Relaxed structures: P42/mnm MgSb2O6(001) on C2/c LaNbO4(110)

3 cells of MgSb2O6(001) on 2 of LaNbO4(110), with [110] along [1-10]; the film is strained by +3.8% and −1.8% in the plane and −0.4% along its normal. The learned potential PET-MAD placed the film on the substrate, for up to three pairs of terminations. DFT then relaxed up to 6 Å on each side of the interface, with the rest of the substrate held and the rest of the film rigid, and the same atoms of each slab alone.

The interface (16 La, 12 Mg, 16 Nb, 136 O and 24 Sb atoms), relaxed in r2SCAN+rVV10:
204
Lattice="-2.3922 6.3679 0 -7.9931 -6.3679 0 0 0 51.84" pbc="T T F"
O -6.282 0.055 6.786
O -1.09 0.055 6.786
La -7.844 -1.843 7.109
La -2.652 -1.843 7.109
O -7.003 -4.028 7.421
O -4.203 2.34 7.421
O -4.345 -3.375 7.712
O -1.544 2.993 7.712
Nb -8.115 -5.416 8.049
Nb -5.315 0.952 8.049
O -9.17 -0.371 8.365
O -3.977 -0.371 8.365
O -6.664 -1.847 9.019
O -3.864 4.521 9.019
Nb -5.448 -3.285 9.233
Nb -2.648 3.083 9.233
O -6.377 1.132 9.636
O -1.185 1.132 9.636
O -6.517 -4.54 10.185
O -3.716 1.827 10.185
O -4.268 -2.556 10.462
O -1.468 3.812 10.462
La -8.078 -0.455 10.584
La -2.885 -0.455 10.584
La -8.27 -4.162 11.861
O -6.851 -2.099 11.938
La -5.47 2.206 11.861
O -4.051 4.269 11.938
O -9.732 -0.103 12.368
O -4.54 -0.103 12.368
O -7.136 0.564 12.691
O -1.943 0.564 12.691
Nb -5.674 -1.409 13.192
Nb -2.874 4.959 13.192
O -4.497 -2.82 13.43
O -1.697 3.548 13.43
O -7.055 -4.227 13.987
O -4.255 2.141 13.987
Nb -8.27 0.73 14.226
Nb -3.078 0.73 14.226
O -6.809 -1.243 14.727
O -1.616 -1.243 14.727
O -9.405 -0.576 15.049
O -4.212 -0.576 15.049
O -7.094 1.42 15.479
O -1.901 1.42 15.479
La -8.475 -2.885 15.556
La -5.674 3.483 15.556
O -7.259 -4.51 16.928
La -5.878 -0.205 16.851
La -0.686 -0.205 16.851
O -4.459 1.858 16.928
O -4.948 -2.515 17.358
O -2.147 3.853 17.358
O -7.544 -1.848 17.68
O -2.352 -1.847 17.68
Nb -6.082 -3.82 18.182
Nb -3.282 2.548 18.182
O -7.298 1.137 18.42
O -2.105 1.137 18.42
O -9.856 -0.271 18.977
O -4.663 -0.271 18.977
Nb -8.679 -1.682 19.215
Nb -3.486 -1.682 19.215
O -7.217 -3.654 19.716
O -4.417 2.714 19.716
O -4.621 -2.987 20.039
O -1.82 3.381 20.039
O -7.502 -0.992 20.469
O -2.309 -0.992 20.469
La -0.89 1.102 20.522
La -6.066 1.065 20.557
La -3.502 3.757 21.819
La -6.233 -2.651 21.881
O -10.119 -0.577 21.904
O -2.844 1.413 21.882
O -4.951 -0.606 21.965
O -7.915 1.342 22.259
O -8.156 -3.958 22.669
O -5.225 2.224 22.757
Nb -8.88 0.019 23.13
Nb -3.652 0.198 23.053
O -2.504 -1.21 23.382
O -7.563 -1.229 23.632
O -2.21 3.88 24.017
O -5.136 -3.066 24.228
Nb -1.008 2.495 24.335
O -2.191 1.132 24.479
Nb -5.948 2.281 24.517
O -7.476 -5.789 24.61
O -4.827 0.42 24.582
O -5.01 3.413 25.506
La -3.569 5.346 25.46
La -6.131 -1.382 25.566
O -8.271 -3.12 26.005
O -6.794 1.114 25.984
O -1.917 0.564 27.068
O -2.698 3.893 27.425
O -4.719 -0.982 27.538
O -7.169 -1.529 27.715
Sb -8.836 -2.444 27.815
O -8.809 1.166 27.76
Sb -6.956 1.445 27.89
O -4.908 1.831 27.868
Sb -3.487 0.349 28.028
Mg -4.04 3.298 29.143
O -4.84 -3.416 29.215
Mg -5.799 -1.537 29.228
O -2.509 -1.184 29.235
Mg -7.57 -5.581 29.274
O -8.488 -3.661 29.298
O -9.274 -1.194 29.373
O -6.545 0.459 29.522
O -3.149 1.266 29.663
O -6.444 -5.058 30.904
Sb -8.868 -2.371 30.899
O -6.955 -1.89 30.895
O -4.585 -0.898 30.886
Sb -2.711 -0.219 30.936
O -0.818 0.342 30.889
Sb -6.943 1.859 30.912
O -5.135 2.598 30.887
O -2.782 3.531 30.888
O -8.454 -3.675 32.34
Sb -7.64 -5.554 32.385
O -5.029 -3.218 32.357
O -2.271 -1.506 32.38
Sb -5.777 -1.322 32.377
O -9.239 -1.061 32.36
O -6.515 0.577 32.363
O -3.171 1.063 32.387
Sb -3.918 2.954 32.378
O -6.489 -5.095 33.937
Mg -8.845 -2.362 33.936
O -6.94 -1.753 33.936
O -4.622 -0.85 33.937
Mg -2.718 -0.239 33.936
O -0.814 0.37 33.936
Mg -6.978 1.883 33.936
O -5.073 2.493 33.936
O -2.755 3.396 33.937
Sb -7.648 -5.547 35.485
O -8.397 -3.646 35.525
O -5.027 -3.2 35.525
O -2.27 -1.523 35.525
Sb -5.781 -1.302 35.485
O -9.286 -1.077 35.525
O -6.53 0.599 35.525
O -3.16 1.045 35.525
Sb -3.914 2.944 35.485
O -6.456 -5.095 36.973
Sb -8.843 -2.363 36.997
O -6.972 -1.754 36.974
O -4.589 -0.85 36.973
Sb -2.717 -0.24 36.997
O -0.846 0.369 36.974
Sb -6.976 1.882 36.997
O -5.105 2.491 36.974
O -2.722 3.396 36.973
Mg -7.647 -5.547 38.547
O -8.434 -3.569 38.548
O -4.995 -3.28 38.547
O -2.308 -1.447 38.548
Mg -5.78 -1.301 38.547
O -9.254 -1.157 38.547
O -6.567 0.676 38.548
O -3.128 0.966 38.547
Mg -3.914 2.944 38.547
O -6.453 -5.096 40.1
Sb -8.844 -2.362 40.113
O -6.976 -1.755 40.1
O -4.586 -0.851 40.1
Sb -2.718 -0.24 40.113
O -0.85 0.367 40.1
Sb -6.977 1.883 40.113
O -5.109 2.49 40.1
O -2.719 3.395 40.1
Sb -7.646 -5.551 41.571
O -8.39 -3.651 41.586
O -5.038 -3.201 41.589
O -2.264 -1.529 41.586
Sb -5.78 -1.306 41.571
O -9.297 -1.079 41.589
O -6.524 0.594 41.586
O -3.171 1.044 41.589
Sb -3.913 2.94 41.571
O -6.45 -5.099 43.102
O -6.985 -1.74 43.101
O -4.583 -0.854 43.102
O -0.859 0.383 43.101
O -5.118 2.506 43.101
O -2.716 3.392 43.102
Mg -8.833 -2.4 43.349
Mg -2.707 -0.278 43.349
Mg -6.966 1.845 43.349
Sb -7.66 -5.519 44.595
Sb -5.794 -1.273 44.595
Sb -3.927 2.972 44.595
O -8.305 -3.808 44.964
O -2.179 -1.685 44.964
O -6.438 0.438 44.964
O -5.167 -2.963 45.052
O -9.426 -0.841 45.052
O -3.3 1.282 45.052

The strained slab of P42/mnm MgSb2O6(001) alone (12 Mg, 72 O and 24 Sb atoms), relaxed in r2SCAN+rVV10:
108
Lattice="-2.3922 6.3679 0 -7.9931 -6.3679 0 0 0 30.72" pbc="T T F"
O -7.156 -1.762 6.581
O -4.41 -0.823 6.581
O -1.03 0.361 6.581
O -8.669 1.3 6.581
O -5.289 2.483 6.581
O -2.543 3.422 6.581
Sb -8.846 -2.354 7.046
Sb -2.72 -0.231 7.046
Sb -6.979 1.891 7.046
Mg -7.65 -5.538 8.178
Mg -5.783 -1.292 8.178
Mg -3.916 2.953 8.178
O -8.404 -3.59 8.497
O -5.028 -3.239 8.497
O -2.279 -1.468 8.497
O -9.286 -1.116 8.497
O -6.538 0.655 8.497
O -3.161 1.006 8.497
O -6.453 -5.096 9.968
Sb -8.845 -2.353 10.037
O -6.979 -1.733 9.968
O -4.586 -0.851 9.968
Sb -2.719 -0.23 10.037
O -0.853 0.39 9.968
Sb -6.979 1.892 10.037
O -5.112 2.512 9.968
O -2.719 3.395 9.969
Sb -7.649 -5.537 11.461
O -8.393 -3.642 11.464
O -5.04 -3.186 11.464
O -2.266 -1.519 11.464
Sb -5.782 -1.292 11.461
O -9.299 -1.064 11.464
O -6.525 0.603 11.464
O -3.173 1.059 11.464
Sb -3.916 2.954 11.461
O -6.491 -5.085 13.024
Mg -8.846 -2.352 13.024
O -6.942 -1.743 13.024
O -4.624 -0.84 13.024
Mg -2.72 -0.23 13.024
O -0.816 0.38 13.024
Mg -6.979 1.893 13.024
O -5.075 2.502 13.024
O -2.757 3.405 13.024
Sb -7.65 -5.537 14.572
O -8.398 -3.636 14.613
O -5.028 -3.19 14.612
O -2.272 -1.513 14.613
Sb -5.783 -1.292 14.572
O -9.287 -1.068 14.612
O -6.531 0.609 14.613
O -3.161 1.055 14.612
Sb -3.916 2.953 14.572
O -6.458 -5.085 16.06
Sb -8.845 -2.353 16.084
O -6.973 -1.744 16.061
O -4.591 -0.84 16.06
Sb -2.719 -0.231 16.084
O -0.847 0.378 16.061
Sb -6.978 1.892 16.084
O -5.106 2.501 16.061
O -2.724 3.405 16.06
Mg -7.649 -5.537 17.635
O -8.436 -3.56 17.635
O -4.996 -3.27 17.634
O -2.309 -1.437 17.635
Mg -5.782 -1.292 17.635
O -9.255 -1.147 17.634
O -6.569 0.686 17.635
O -3.129 0.975 17.634
Mg -3.915 2.954 17.635
O -6.455 -5.086 19.188
Sb -8.846 -2.353 19.201
O -6.977 -1.745 19.188
O -4.588 -0.841 19.188
Sb -2.72 -0.23 19.201
O -0.851 0.377 19.188
Sb -6.979 1.893 19.201
O -5.11 2.5 19.188
O -2.721 3.405 19.188
Sb -7.648 -5.541 20.658
O -8.392 -3.642 20.674
O -5.039 -3.192 20.677
O -2.266 -1.519 20.674
Sb -5.781 -1.296 20.658
O -9.299 -1.069 20.677
O -6.525 0.604 20.674
O -3.172 1.053 20.677
Sb -3.914 2.949 20.658
O -6.451 -5.089 22.189
O -6.986 -1.73 22.188
O -4.584 -0.844 22.189
O -0.86 0.393 22.188
O -5.119 2.515 22.188
O -2.717 3.401 22.189
Mg -8.834 -2.39 22.436
Mg -2.708 -0.268 22.436
Mg -6.967 1.855 22.436
Sb -7.662 -5.509 23.682
Sb -5.795 -1.263 23.682
Sb -3.928 2.982 23.682
O -8.306 -3.798 24.052
O -5.169 -2.954 24.14
O -2.18 -1.675 24.052
O -9.428 -0.831 24.14
O -6.439 0.448 24.052
O -3.302 1.292 24.14
